Relaxed structures from a DFT study of interstitial H in amorphous In-Ga-Zn oxide (In:Ga:Zn = 2:1:3)

They can include metastable forms and reference structures, such as a clean host or a free molecule. Learned potentials proposed many of the starting structures, and made any amorphous part.

A periodic cell (Ga12HIn24O90Zn36, charge +1), relaxed in r2SCAN:
163
Lattice="12.5641 0 0 0 12.5641 0 0 0 12.5641" pbc="T T T"
In 9.72 1.6 0.128
O 8.601 10.254 0.123
Zn 5.528 7.072 0.186
O 2.704 1.963 0.262
O 3.716 4.835 0.429
O 0.882 6.879 0.449
Zn 4.167 9.76 0.446
O 10.297 5.607 0.547
In 0.307 8.853 0.698
O 3.958 11.876 0.719
O 5.731 2.248 0.791
O 6.573 5.539 0.785
Zn 2.67 6.357 0.843
Ga 0.879 2.171 0.901
O 3.915 7.888 0.932
O 11.514 2.525 1.125
Zn 2.011 11.503 1.128
Ga 11.566 12.137 1.053
O 0.655 0.31 1.234
O 8.627 3.134 1.172
O 7.005 8.208 1.412
O 11.705 10.397 1.648
In 5.235 4.149 1.673
Zn 8.855 11.194 1.843
O 10 0.204 1.862
O 6.948 11.757 1.861
Zn 6.613 1.171 2.064
Ga 10.496 6.094 2.303
O 11.308 7.801 2.316
Zn 6.623 9.815 2.408
Zn 4.367 11.887 2.61
O 1.545 8.758 2.678
O 4.681 9.9 2.684
O 1.179 2.673 2.795
O 2.414 6.051 2.843
Zn 11.771 3.317 2.892
In 7.134 6.629 2.851
Ga 8.457 3.572 3.007
O 8.917 5.574 2.999
O 11.924 5.237 3.101
O 5.104 6.3 3.073
In 3.725 7.857 3.058
Ga 10.879 9.436 3.064
O 2.407 11.638 3.061
In 0.59 6.921 3.153
O 6.716 4.158 3.273
O 9.123 9.873 3.279
O 7.914 1.655 3.395
Zn 2.241 4.226 3.421
O 4.084 3.526 3.5
Zn 9.93 1.168 3.589
O 5.305 0.603 3.685
In 1.437 0.708 3.861
O 10.097 3.128 3.933
O 11.949 0.785 4.194
Zn 5.322 4.883 4.448
In 1.59 9.987 4.355
Ga 4.542 2.06 4.539
O 11.872 10.058 4.508
O 6.794 10.519 4.532
Zn 4.858 10.18 4.65
In 7.351 12.551 4.554
O 7.086 7.826 4.689
Ga 8.335 9.201 4.917
H 12.064 1.452 4.979
O 9.865 7.939 5.05
O 3.388 8.854 4.954
O 9.421 12.488 5.005
O 2.863 1.553 5.24
O 0.301 7.428 5.171
Zn 11.194 11.744 5.246
O 1.612 4.864 5.368
O 1.386 11.604 5.585
O 7.87 5.349 5.74
O 5.75 2.543 5.83
Zn 10.709 3.399 5.848
Zn 11.506 8.621 5.898
O 12.431 2.465 6.014
Ga 0.139 5.816 6
Ga 9.354 6.423 5.964
Zn 1.715 2.983 6.132
O 4.971 5.683 6.075
O 10.893 5.362 6.321
In 7.513 3.504 6.446
O 4.471 11.073 6.367
Zn 3.172 5.511 6.553
In 6.494 6.956 6.643
O 8.454 10.014 6.623
Zn 2.998 12.497 6.614
O 7.287 0.102 6.658
O 9.319 2.581 6.902
Zn 9.339 0.526 7.004
In 6.543 10.738 7.104
O 11.27 12.366 7.115
In 3.698 9.192 7.174
O 1.619 9.275 7.314
Zn 6.05 1.292 7.401
O 8.519 7.319 7.415
O 2.806 3.815 7.529
O 5.736 8.769 7.545
In 0.355 11.038 7.546
O 11.429 9.392 7.624
Zn 12.334 1.449 7.673
O 0.449 6.212 7.817
O 1.529 0.276 7.86
O 3.207 7.063 7.898
O 4.33 0.764 8.014
Ga 1.458 7.682 8.236
In 9.376 9.212 8.326
O 6.912 2.799 8.354
O 12.139 3.695 8.685
O 6.248 5.988 8.717
In 3.913 2.576 8.838
In 11.128 5.549 8.814
Zn 1.395 4.278 8.872
O 9.219 0.787 9.037
O 9.136 4.858 8.987
O 6.394 11.306 9.186
In 9.014 2.81 9.335
O 3.814 10.023 9.26
O 10.401 7.542 9.399
In 8.15 6.698 9.454
Zn 4.545 12.029 9.512
O 12.204 1.101 9.622
Zn 6.433 4.249 9.553
In 4.195 6.159 9.605
Zn 11.856 8.971 9.739
O 0.198 10.787 9.688
Zn 1.509 0.66 9.765
O 9.665 10.795 9.76
Zn 10.947 12.28 9.785
O 2.16 2.531 9.914
O 7.768 8.737 9.904
In 5.742 9.252 9.934
Zn 8.065 12.059 9.877
O 1.167 8.168 9.991
O 4.574 4.087 10.093
O 2.26 5.441 10.252
Zn 12.116 2.813 10.446
In 2.059 10.174 10.428
O 2.855 12.201 10.694
O 5.014 1.219 10.828
O 11.749 5.645 10.84
O 5.047 7.486 10.892
O 7.437 3.43 11.025
Zn 0.883 6.514 11.108
O 10.231 2.962 11.155
O 8.488 6.712 11.546
Zn 10.506 7.03 11.537
In 2.776 3.725 11.552
Zn 10.181 10.39 11.63
O 7.77 0.573 11.746
Ga 6.493 1.96 11.689
O 11.354 8.822 11.742
O 5.726 10.086 11.891
O 10.819 12.325 11.934
Ga 3.707 0.655 12.053
O 0.68 3.462 12.055
Zn 7.872 8.523 12.171
Zn 11.515 4.301 12.418
Zn 6.951 11.433 12.427
In 8.336 4.807 12.496
O 1.953 9.973 12.512

A periodic cell (Ga12HIn24O90Zn36, charge +1), relaxed in HSE06:
163
Lattice="12.5641 0 0 0 12.5641 0 0 0 12.5641" pbc="T T T"
In 9.723 1.608 0.126
O 8.605 10.243 0.124
O 2.699 1.96 0.249
Zn 5.511 7.077 0.203
O 0.894 6.901 0.447
Zn 4.163 9.765 0.449
O 3.697 4.811 0.454
O 10.275 5.602 0.534
In 0.311 8.86 0.687
O 3.949 11.882 0.717
O 5.749 2.254 0.801
O 6.556 5.535 0.784
Ga 0.874 2.169 0.893
Zn 2.672 6.356 0.868
O 3.907 7.895 0.953
Ga 11.556 12.136 1.035
O 11.511 2.526 1.115
Zn 2.001 11.519 1.111
O 0.638 0.311 1.177
O 8.631 3.139 1.162
O 6.995 8.205 1.433
O 11.702 10.397 1.63
In 5.239 4.139 1.668
Zn 8.86 11.189 1.844
O 10.001 0.207 1.851
O 6.955 11.748 1.862
Zn 6.607 1.156 2.076
Ga 10.491 6.096 2.284
O 11.302 7.8 2.317
Zn 6.611 9.818 2.43
Zn 4.343 11.889 2.611
O 1.53 8.763 2.683
O 4.668 9.91 2.703
O 1.182 2.663 2.788
Zn 11.768 3.324 2.876
O 2.402 6.068 2.862
In 7.128 6.632 2.861
Ga 8.453 3.575 2.994
O 8.906 5.581 2.968
O 11.927 5.245 3.059
O 5.105 6.327 3.084
In 3.716 7.864 3.068
Ga 10.888 9.439 3.054
O 2.379 11.666 3.051
In 0.578 6.931 3.156
O 6.716 4.166 3.26
O 9.136 9.872 3.286
O 7.905 1.652 3.405
Zn 2.246 4.23 3.416
O 4.091 3.527 3.503
Zn 9.918 1.17 3.582
O 5.298 0.598 3.689
In 1.44 0.723 3.879
O 10.093 3.13 3.917
O 11.96 0.788 4.194
In 1.596 10.004 4.334
Zn 5.316 4.897 4.436
Ga 4.552 2.063 4.539
O 11.877 10.057 4.496
O 6.803 10.521 4.527
In 7.353 12.547 4.563
O 7.095 7.821 4.695
Zn 4.872 10.163 4.671
Ga 8.342 9.193 4.922
H 12.06 1.45 4.972
O 3.376 8.864 4.951
O 9.418 12.491 5.001
O 9.861 7.935 5.067
O 2.868 1.559 5.237
O 0.293 7.415 5.167
Zn 11.195 11.745 5.235
O 1.612 4.867 5.378
O 1.39 11.592 5.581
O 7.88 5.342 5.748
O 5.769 2.543 5.82
Zn 10.711 3.401 5.843
Zn 11.51 8.624 5.888
O 12.434 2.459 6.021
Ga 0.144 5.82 6.016
Ga 9.356 6.419 5.975
Zn 1.712 2.994 6.134
O 4.986 5.681 6.079
O 10.899 5.363 6.314
In 7.518 3.507 6.446
O 4.479 11.063 6.385
Zn 3.189 5.507 6.568
In 6.5 6.953 6.647
O 8.441 9.996 6.631
Zn 3.006 12.493 6.612
O 7.275 0.083 6.654
O 9.313 2.584 6.885
Zn 9.341 0.534 6.996
In 6.545 10.726 7.118
O 11.278 12.338 7.107
In 3.701 9.193 7.184
O 1.636 9.27 7.333
Zn 6.06 1.3 7.396
O 8.515 7.306 7.419
O 2.802 3.815 7.538
O 5.726 8.763 7.52
In 0.361 11.02 7.547
O 11.43 9.386 7.624
Zn 12.347 1.405 7.651
O 0.444 6.23 7.823
O 1.538 0.248 7.855
O 3.215 7.054 7.919
O 4.341 0.788 8.025
Ga 1.472 7.679 8.248
O 6.931 2.808 8.346
In 9.377 9.204 8.323
O 12.15 3.728 8.7
O 6.254 5.988 8.733
In 3.893 2.581 8.843
In 11.131 5.555 8.834
Zn 1.404 4.296 8.886
O 9.213 0.804 9.029
O 9.148 4.86 9.01
O 6.396 11.298 9.185
In 9.01 2.818 9.341
O 3.825 10.008 9.273
O 10.395 7.54 9.394
In 8.15 6.699 9.454
Zn 4.554 12.034 9.512
O 12.209 1.095 9.6
Zn 6.427 4.238 9.552
In 4.206 6.158 9.618
Zn 11.863 8.974 9.737
O 0.225 10.782 9.678
O 9.666 10.792 9.747
Zn 1.513 0.652 9.754
Zn 10.931 12.297 9.784
O 2.161 2.529 9.925
O 7.759 8.732 9.869
In 5.746 9.248 9.947
Zn 8.07 12.064 9.871
O 1.172 8.171 9.993
O 4.567 4.085 10.081
O 2.276 5.445 10.273
Zn 12.124 2.802 10.43
In 2.068 10.171 10.423
O 2.862 12.196 10.687
O 5.022 1.215 10.847
O 11.752 5.657 10.847
O 5.049 7.483 10.896
O 7.437 3.432 11.034
O 10.239 2.939 11.143
Zn 0.887 6.52 11.113
O 8.474 6.719 11.544
Zn 10.499 7.033 11.531
In 2.765 3.725 11.561
Zn 10.173 10.389 11.618
O 7.769 0.57 11.744
Ga 6.5 1.958 11.699
O 11.357 8.825 11.739
O 5.729 10.076 11.894
O 10.797 12.329 11.926
Ga 3.703 0.655 12.046
O 0.675 3.456 12.052
Zn 7.869 8.514 12.204
Zn 11.496 4.293 12.399
Zn 6.956 11.424 12.438
In 8.314 4.82 12.506
O 1.947 9.978 12.501

A periodic cell (Ga12HIn24O90Zn36, net moment 1 μB), relaxed in r2SCAN:
163
Lattice="12.5641 0 0 0 12.5641 0 0 0 12.5641" pbc="T T T"
In 9.779 1.557 0.154
Zn 5.51 7.033 0.175
Zn 3.934 9.728 0.159
O 8.595 10.195 0.168
O 2.777 2.001 0.281
O 0.892 6.936 0.361
O 6.44 5.385 0.525
O 10.372 5.6 0.515
O 3.587 4.781 0.58
O 5.776 2.15 0.742
In 0.303 8.885 0.733
O 3.938 11.839 0.711
Ga 0.922 2.169 0.931
Zn 2.636 6.384 0.857
O 3.902 7.916 0.907
O 0.689 0.328 1.032
O 8.643 3.129 1.132
Zn 1.988 11.527 1.051
O 11.541 2.522 1.212
O 7.013 8.037 1.285
Ga 11.588 12.274 1.492
In 5.249 4.034 1.568
Zn 6.298 9.754 1.659
O 11.707 10.422 1.714
O 6.853 11.667 1.704
O 9.803 0.203 1.862
Zn 8.727 11.139 1.935
Zn 6.567 1.008 2.042
Ga 10.527 6.112 2.274
O 11.332 7.819 2.371
Zn 4.285 11.797 2.619
O 1.523 8.774 2.738
O 1.209 2.669 2.819
O 8.879 5.622 2.826
O 2.409 6.104 2.847
O 4.727 9.871 2.753
Zn 11.807 3.307 3.027
Ga 8.399 3.563 2.958
In 7.156 6.742 2.998
In 3.673 7.951 3.037
O 2.328 11.645 3.038
O 11.935 5.24 3.066
Ga 10.927 9.462 3.144
O 6.7 4.262 3.177
O 5.125 6.473 3.175
O 7.865 1.658 3.321
In 0.588 6.932 3.274
O 4.128 3.503 3.438
Zn 2.29 4.242 3.385
O 9.198 9.973 3.39
O 11.885 0.363 3.516
O 5.252 0.554 3.603
Zn 9.913 1.197 3.568
In 1.337 0.722 3.902
O 10.01 3.158 3.922
Zn 5.227 4.932 4.324
In 1.623 10.078 4.405
Ga 4.507 2.008 4.465
O 11.943 10.019 4.612
Zn 5.056 10.114 4.663
In 7.281 0.274 4.768
O 7.032 8.015 4.754
O 6.871 10.759 4.831
O 3.408 8.931 4.964
Ga 8.345 9.365 4.982
O 9.446 0.107 5.12
O 9.825 8.002 5.079
Zn 11.284 11.895 5.116
O 2.851 1.56 5.223
O 1.94 4.839 5.317
O 0.198 7.121 5.292
O 5.95 2.244 5.604
O 1.315 11.763 5.606
O 12.345 3.504 5.68
O 7.886 5.449 5.665
Zn 10.38 3.525 5.855
Zn 11.554 8.505 5.917
Ga 0.117 5.388 5.951
Ga 9.328 6.53 6.05
Zn 1.717 3.027 6.152
O 5.241 5.348 6.164
O 4.493 11.08 6.375
In 7.132 3.766 6.535
O 10.75 5.452 6.533
Zn 3.349 5.464 6.554
In 6.476 7.018 6.643
O 8.516 10.068 6.738
Zn 2.993 12.441 6.657
O 7.372 0.144 6.883
O 11.456 0.123 6.971
Zn 9.364 0.673 7.033
O 9.015 2.761 6.973
H 1.153 1.721 7.065
O 1.545 9.165 7.146
In 6.57 10.755 7.117
In 3.654 9.266 7.196
Zn 5.973 1.243 7.379
O 8.452 7.389 7.473
In 0.244 11 7.545
O 2.887 3.835 7.571
O 5.71 8.781 7.557
O 11.379 9.436 7.569
Zn 12.177 1.739 7.776
O 0.545 5.958 7.787
O 3.263 7.035 7.823
O 4.238 0.817 8.011
Ga 1.444 7.557 8.066
O 6.284 2.969 8.292
O 1.972 11.88 8.26
In 9.399 9.273 8.422
O 12.085 3.528 8.678
In 11.134 5.529 8.748
Zn 1.408 4.26 8.848
O 6.251 6.006 8.752
In 4.104 2.696 8.891
O 9.328 0.871 9.016
O 9.134 4.877 9.058
O 6.394 11.308 9.238
O 3.84 9.972 9.295
In 9.145 2.862 9.404
O 10.418 7.541 9.38
In 8.156 6.716 9.464
Zn 4.496 12.032 9.454
Zn 1.706 0.697 9.599
O 12.366 1.006 9.621
In 4.168 6.197 9.617
Zn 6.458 4.332 9.711
O 1.169 8.148 9.81
Zn 11.851 8.877 9.8
O 12.553 10.702 9.758
Zn 8.137 12.105 9.79
O 2.233 2.55 9.862
O 9.677 10.85 9.87
O 7.781 8.743 9.988
In 5.755 9.267 9.962
Zn 11.15 12.195 10.085
O 2.253 5.434 10.247
In 1.98 10.314 10.232
O 4.6 4.192 10.291
Zn 12.249 2.691 10.515
O 5.039 1.259 10.798
O 11.799 5.597 10.753
O 2.919 12.218 10.751
O 5.002 7.529 10.899
O 7.549 3.357 10.96
Zn 0.897 6.569 11.036
O 10.363 2.904 11.186
O 8.555 6.663 11.528
Zn 10.575 6.966 11.535
O 7.833 0.559 11.647
Ga 6.551 1.925 11.641
In 2.796 3.741 11.562
O 11.329 8.784 11.804
Zn 10.252 10.442 11.811
O 5.746 10.034 12.005
Ga 3.766 0.677 12.081
O 0.707 3.431 12.067
Zn 7.984 8.469 12.107
O 10.895 12.319 12.118
Zn 7.05 11.444 12.271
Zn 11.539 4.247 12.431
O 1.925 9.979 12.387
In 8.352 4.831 12.546

A periodic cell (Ga12HIn24O90Zn36, net moment 1 μB), relaxed in HSE06:
163
Lattice="12.5641 0 0 0 12.5641 0 0 0 12.5641" pbc="T T T"
In 8.343 4.84 -0.001
In 9.788 1.555 0.159
Zn 5.501 7.033 0.178
Zn 3.928 9.715 0.155
O 8.592 10.184 0.174
O 2.77 1.993 0.257
O 0.897 6.947 0.356
O 6.423 5.369 0.489
O 10.361 5.597 0.526
O 3.578 4.766 0.581
O 5.791 2.159 0.748
In 0.307 8.878 0.734
O 3.935 11.844 0.7
Ga 0.925 2.166 0.923
Zn 2.632 6.379 0.872
O 3.899 7.912 0.923
O 0.68 0.329 1.013
Zn 1.987 11.537 1.031
O 8.655 3.133 1.127
O 11.543 2.513 1.191
O 7.007 8.029 1.287
Ga 11.592 12.27 1.499
In 5.25 4.034 1.555
Zn 6.287 9.748 1.661
O 11.713 10.416 1.711
O 6.862 11.659 1.719
O 9.809 0.202 1.857
Zn 8.739 11.128 1.939
Zn 6.56 1.005 2.05
Ga 10.524 6.114 2.28
O 11.337 7.813 2.391
Zn 4.282 11.798 2.607
O 1.512 8.766 2.741
O 1.204 2.664 2.812
O 8.87 5.64 2.821
O 4.722 9.871 2.761
Ga 8.391 3.552 2.949
O 2.398 6.119 2.853
Zn 11.793 3.316 2.973
In 7.159 6.761 3.005
In 3.669 7.948 3.042
O 2.324 11.657 3.019
O 6.702 4.266 3.149
O 11.931 5.243 3.072
Ga 10.941 9.462 3.146
O 5.137 6.495 3.184
O 7.854 1.653 3.332
In 0.583 6.932 3.303
O 4.131 3.511 3.431
Zn 2.293 4.25 3.379
O 9.211 9.96 3.398
O 11.897 0.357 3.506
O 5.246 0.551 3.614
Zn 9.909 1.192 3.567
In 1.336 0.716 3.89
O 10.012 3.162 3.903
Zn 5.246 4.938 4.315
In 1.627 10.091 4.372
Ga 4.511 2.018 4.454
O 11.955 10.02 4.608
In 7.304 0.228 4.742
Zn 5.059 10.095 4.669
O 7.057 7.997 4.766
O 6.879 10.735 4.833
O 3.389 8.935 4.956
Ga 8.357 9.353 4.994
O 9.445 0.098 5.114
O 9.829 8.003 5.111
Zn 11.287 11.909 5.12
O 2.843 1.569 5.205
O 1.929 4.862 5.314
O 0.19 7.11 5.307
O 5.922 2.304 5.601
O 1.336 11.757 5.577
O 7.893 5.44 5.687
O 12.365 3.472 5.796
Zn 10.362 3.559 5.828
Zn 11.565 8.518 5.924
Ga 0.134 5.386 5.991
Zn 1.758 3.041 6.112
Ga 9.327 6.53 6.067
O 5.237 5.383 6.153
O 4.5 11.062 6.38
In 7.137 3.767 6.543
O 10.756 5.452 6.538
Zn 3.351 5.464 6.561
Zn 3.01 12.426 6.64
In 6.481 7.018 6.652
O 7.331 0.138 6.841
O 8.501 10.051 6.757
O 11.498 0.118 6.965
Zn 9.324 0.711 7.015
H 1.11 1.674 6.989
O 9.009 2.777 6.953
In 6.567 10.749 7.12
O 1.563 9.164 7.186
In 3.655 9.261 7.195
Zn 5.958 1.268 7.338
O 8.446 7.381 7.485
O 5.699 8.776 7.541
In 0.257 11.009 7.545
O 2.882 3.82 7.563
O 11.387 9.458 7.576
Zn 12.088 1.764 7.794
O 0.541 5.97 7.811
O 3.264 7.023 7.847
O 4.244 0.828 8.011
Ga 1.459 7.557 8.094
O 1.964 11.924 8.225
O 6.272 2.979 8.282
In 9.407 9.273 8.424
O 12.088 3.538 8.702
In 11.133 5.525 8.761
O 6.258 6.011 8.776
In 4.099 2.7 8.879
Zn 1.417 4.26 8.853
O 9.297 0.903 8.998
O 9.143 4.874 9.071
O 6.402 11.296 9.23
O 3.84 9.974 9.294
In 9.134 2.87 9.436
O 10.419 7.548 9.368
Zn 4.503 12.036 9.443
In 8.162 6.715 9.467
Zn 1.707 0.699 9.596
O 12.368 1.008 9.619
In 4.174 6.197 9.631
Zn 6.446 4.322 9.716
O 1.173 8.151 9.828
Zn 11.859 8.883 9.805
O 0.025 10.704 9.753
Zn 8.155 12.111 9.789
O 2.246 2.55 9.861
O 9.692 10.848 9.866
O 7.771 8.734 9.988
In 5.755 9.27 9.964
Zn 11.189 12.174 10.111
In 1.993 10.3 10.239
O 4.585 4.188 10.277
O 2.263 5.433 10.256
Zn 12.25 2.684 10.522
O 2.917 12.207 10.738
O 5.048 1.247 10.81
O 11.789 5.606 10.756
O 4.987 7.542 10.896
O 7.545 3.352 10.964
Zn 0.897 6.563 11.037
O 10.363 2.889 11.192
O 8.558 6.655 11.525
Zn 10.572 6.968 11.538
Ga 6.555 1.918 11.648
In 2.794 3.74 11.559
O 7.831 0.552 11.65
O 11.335 8.785 11.807
Zn 10.242 10.437 11.816
O 5.743 10.029 12.006
Ga 3.761 0.67 12.063
O 0.708 3.432 12.067
Zn 7.968 8.464 12.103
O 10.888 12.315 12.123
Zn 7.052 11.438 12.29
Zn 11.528 4.251 12.413
O 1.923 9.975 12.384

A periodic cell (Ga12HIn24O90Zn36, charge -1), relaxed in r2SCAN:
163
Lattice="12.5641 0 0 0 12.5641 0 0 0 12.5641" pbc="T T T"
Zn 3.922 9.736 0.147
In 9.798 1.566 0.165
Zn 5.504 7.03 0.168
O 8.602 10.195 0.16
O 2.779 2.01 0.297
O 0.898 6.949 0.349
O 6.446 5.39 0.532
O 10.364 5.601 0.502
O 3.6 4.797 0.561
O 5.771 2.152 0.739
In 0.3 8.89 0.729
O 3.933 11.845 0.716
Zn 2.635 6.387 0.853
O 3.901 7.925 0.903
O 0.684 0.335 1.019
Ga 0.914 2.18 0.954
Zn 1.981 11.533 1.049
O 8.636 3.128 1.122
O 11.544 2.536 1.256
O 7.008 8.042 1.279
Ga 11.595 12.28 1.512
In 5.247 4.036 1.564
Zn 6.286 9.754 1.656
O 11.709 10.426 1.717
O 6.857 11.658 1.698
O 9.806 0.203 1.867
Zn 8.731 11.139 1.929
Zn 6.557 0.997 2.033
Ga 10.528 6.113 2.259
O 11.333 7.824 2.364
Zn 4.266 11.794 2.629
O 1.522 8.775 2.743
O 1.226 2.662 2.836
O 8.883 5.635 2.82
O 2.415 6.104 2.838
O 4.723 9.873 2.757
Ga 8.391 3.554 2.951
O 11.952 5.241 3.006
In 7.154 6.74 2.986
In 3.668 7.953 3.035
O 2.313 11.639 3.039
Zn 11.831 3.308 3.125
Ga 10.931 9.462 3.146
O 6.703 4.278 3.17
O 5.124 6.478 3.168
O 7.848 1.659 3.303
In 0.591 6.928 3.268
O 4.136 3.504 3.432
Zn 2.29 4.245 3.423
O 9.197 9.968 3.383
O 11.895 0.349 3.521
O 5.256 0.544 3.595
Zn 9.914 1.209 3.566
In 1.342 0.721 3.932
O 9.98 3.168 3.921
Zn 5.226 4.936 4.32
In 1.618 10.074 4.42
Ga 4.519 2.003 4.453
O 11.941 10.015 4.617
O 7.027 8.016 4.746
Zn 5.056 10.112 4.668
In 7.296 0.276 4.767
O 6.871 10.759 4.83
O 3.412 8.929 4.966
Ga 8.341 9.364 4.977
O 9.433 0.114 5.104
O 9.817 8.002 5.078
Zn 11.262 11.9 5.132
O 2.885 1.54 5.214
O 1.949 4.849 5.326
O 0.179 7.102 5.278
O 5.96 2.245 5.596
O 12.319 3.515 5.576
O 1.329 11.763 5.619
O 7.885 5.45 5.67
Zn 10.388 3.518 5.871
Ga 0.124 5.36 5.935
Zn 11.554 8.49 5.916
Ga 9.33 6.529 6.056
Zn 1.749 2.993 6.185
O 5.241 5.361 6.155
O 4.492 11.08 6.382
In 7.142 3.762 6.537
Zn 3.346 5.479 6.546
O 10.745 5.462 6.553
In 6.474 7.02 6.637
O 8.515 10.068 6.735
Zn 2.981 12.444 6.678
O 7.368 0.145 6.889
O 11.428 0.059 6.991
Zn 9.383 0.665 7.046
O 9.018 2.759 6.989
O 1.536 9.16 7.118
In 6.569 10.758 7.118
H 1.255 1.705 7.159
In 3.648 9.273 7.206
Zn 5.959 1.241 7.37
O 8.445 7.395 7.472
O 2.932 3.886 7.604
O 5.711 8.784 7.555
O 11.382 9.402 7.578
In 0.223 11 7.551
Zn 12.261 1.704 7.736
O 0.55 5.956 7.775
O 3.266 7.054 7.824
O 4.229 0.818 8.023
Ga 1.439 7.557 8.049
O 6.279 2.965 8.286
O 1.984 11.811 8.293
In 9.398 9.274 8.419
O 12.066 3.537 8.669
In 11.139 5.526 8.749
O 6.25 6 8.745
Zn 1.403 4.248 8.826
In 4.105 2.708 8.892
O 9.336 0.867 9.046
O 9.128 4.879 9.07
O 6.389 11.306 9.242
O 3.842 9.963 9.308
In 9.177 2.863 9.4
O 10.403 7.538 9.388
In 8.153 6.717 9.461
Zn 4.499 12.035 9.469
Zn 1.716 0.697 9.575
O 12.377 1.006 9.615
In 4.163 6.179 9.606
Zn 6.467 4.325 9.706
O 1.164 8.154 9.793
Zn 11.844 8.872 9.795
O 12.522 10.704 9.766
Zn 8.126 12.109 9.793
O 2.237 2.547 9.87
O 9.662 10.848 9.865
O 7.774 8.742 9.988
In 5.75 9.257 9.961
Zn 11.12 12.225 10.059
O 2.25 5.429 10.246
In 1.965 10.336 10.211
O 4.614 4.188 10.312
Zn 12.257 2.7 10.494
O 5.043 1.253 10.804
O 11.802 5.605 10.755
O 2.921 12.227 10.758
O 5.002 7.513 10.891
O 7.556 3.353 10.957
Zn 0.9 6.576 11.023
O 10.376 2.911 11.197
O 8.546 6.665 11.526
Zn 10.573 6.967 11.527
Ga 6.556 1.925 11.642
In 2.79 3.742 11.563
O 7.829 0.554 11.653
O 11.322 8.787 11.805
Zn 10.26 10.457 11.799
O 5.739 10.034 12.002
Ga 3.762 0.687 12.088
O 0.702 3.426 12.073
Zn 7.987 8.471 12.105
O 10.891 12.329 12.114
Zn 7.051 11.438 12.267
Zn 11.544 4.244 12.449
O 1.918 9.99 12.377
In 8.352 4.828 12.534

A periodic cell (Ga12HIn24O90Zn36, charge -1), relaxed in HSE06:
163
Lattice="12.5641 0 0 0 12.5641 0 0 0 12.5641" pbc="T T T"
Zn 3.907 9.72 0.134
In 9.811 1.565 0.171
Zn 5.496 7.028 0.174
O 8.6 10.184 0.165
O 2.773 2.002 0.276
O 0.908 6.962 0.351
O 6.427 5.371 0.496
O 10.348 5.594 0.5
O 3.591 4.779 0.568
O 5.792 2.158 0.745
In 0.305 8.889 0.721
O 3.927 11.85 0.707
Ga 0.915 2.178 0.948
Zn 2.637 6.382 0.875
O 3.9 7.924 0.922
O 0.675 0.338 1.009
Zn 1.979 11.545 1.032
O 8.647 3.131 1.113
O 11.544 2.53 1.241
O 7.001 8.035 1.28
Ga 11.597 12.277 1.515
In 5.249 4.031 1.552
Zn 6.262 9.75 1.643
O 11.716 10.422 1.712
O 6.864 11.649 1.706
O 9.814 0.202 1.864
Zn 8.739 11.128 1.931
Zn 6.554 0.99 2.042
Ga 10.522 6.117 2.251
O 11.329 7.821 2.373
Zn 4.262 11.795 2.618
O 1.512 8.772 2.74
O 1.224 2.659 2.827
O 8.873 5.656 2.81
O 4.719 9.874 2.771
Ga 8.388 3.548 2.938
O 2.41 6.117 2.855
O 11.953 5.25 2.981
In 7.16 6.766 2.996
In 3.666 7.954 3.045
O 2.307 11.653 3.026
Zn 11.826 3.32 3.087
O 6.707 4.277 3.143
Ga 10.941 9.463 3.144
O 5.139 6.504 3.18
O 7.844 1.651 3.316
In 0.585 6.931 3.272
O 4.145 3.51 3.426
Zn 2.297 4.248 3.432
O 9.21 9.965 3.395
O 11.905 0.351 3.521
O 5.254 0.542 3.601
Zn 9.909 1.206 3.567
In 1.344 0.723 3.923
O 9.981 3.172 3.902
Zn 5.248 4.942 4.308
Ga 4.519 2.008 4.444
In 1.62 10.088 4.388
O 11.952 10.011 4.61
Zn 5.057 10.104 4.68
In 7.306 0.251 4.759
O 7.051 8.005 4.759
O 6.876 10.749 4.841
O 3.39 8.94 4.96
Ga 8.352 9.361 4.992
O 9.434 0.11 5.104
O 9.817 8.006 5.108
Zn 11.274 11.906 5.134
O 2.879 1.545 5.192
O 1.953 4.854 5.333
O 0.172 7.09 5.271
O 5.944 2.282 5.589
O 12.32 3.533 5.612
O 1.333 11.753 5.602
O 7.888 5.443 5.692
Zn 10.381 3.554 5.851
Zn 11.564 8.493 5.917
Ga 0.134 5.366 5.955
O 5.24 5.393 6.141
Ga 9.321 6.534 6.074
Zn 1.753 2.999 6.184
O 4.493 11.072 6.391
In 7.152 3.755 6.539
Zn 3.354 5.481 6.555
O 10.741 5.48 6.571
In 6.473 7.022 6.645
Zn 2.977 12.438 6.673
O 8.501 10.057 6.755
O 7.339 0.142 6.863
O 11.443 0.049 6.992
Zn 9.37 0.685 7.036
O 9.019 2.77 6.967
In 6.565 10.754 7.122
H 1.274 1.694 7.169
O 1.549 9.15 7.153
In 3.644 9.277 7.21
Zn 5.943 1.258 7.341
O 8.43 7.392 7.484
O 5.697 8.782 7.534
O 2.929 3.889 7.608
O 11.383 9.41 7.581
In 0.228 10.993 7.553
Zn 12.262 1.706 7.736
O 0.546 5.97 7.786
O 3.272 7.045 7.851
O 4.227 0.829 8.026
Ga 1.456 7.552 8.078
O 6.263 2.977 8.269
O 1.982 11.803 8.282
In 9.402 9.271 8.422
O 12.08 3.548 8.68
Zn 1.411 4.259 8.836
In 11.139 5.522 8.755
O 6.255 6.003 8.769
In 4.096 2.717 8.882
O 9.306 0.892 9.027
O 9.138 4.873 9.085
O 6.393 11.294 9.235
O 3.845 9.957 9.312
In 9.175 2.868 9.422
O 10.397 7.541 9.381
In 8.155 6.713 9.462
Zn 4.508 12.038 9.463
Zn 1.723 0.696 9.56
O 12.383 1.001 9.61
In 4.169 6.179 9.622
Zn 6.455 4.313 9.707
O 1.165 8.155 9.81
Zn 11.85 8.871 9.8
O 12.541 10.699 9.763
Zn 8.138 12.113 9.79
O 2.25 2.546 9.873
O 9.67 10.845 9.86
O 7.76 8.732 9.988
In 5.747 9.256 9.965
Zn 11.151 12.208 10.08
In 1.971 10.336 10.201
O 4.602 4.184 10.3
O 2.261 5.43 10.261
Zn 12.263 2.69 10.491
O 2.921 12.22 10.745
O 5.052 1.241 10.818
O 11.797 5.612 10.752
O 4.988 7.522 10.893
O 7.555 3.344 10.956
Zn 0.9 6.571 11.03
O 10.381 2.891 11.196
O 8.541 6.656 11.521
Zn 10.564 6.964 11.523
Ga 6.561 1.917 11.647
In 2.787 3.739 11.563
O 7.826 0.545 11.651
O 11.325 8.783 11.809
Zn 10.25 10.449 11.8
O 5.732 10.028 12.006
Ga 3.756 0.681 12.072
O 0.703 3.423 12.072
Zn 7.973 8.466 12.101
O 10.884 12.326 12.118
Zn 7.053 11.431 12.281
Zn 11.533 4.242 12.432
O 1.912 9.992 12.367
In 8.338 4.833 12.543
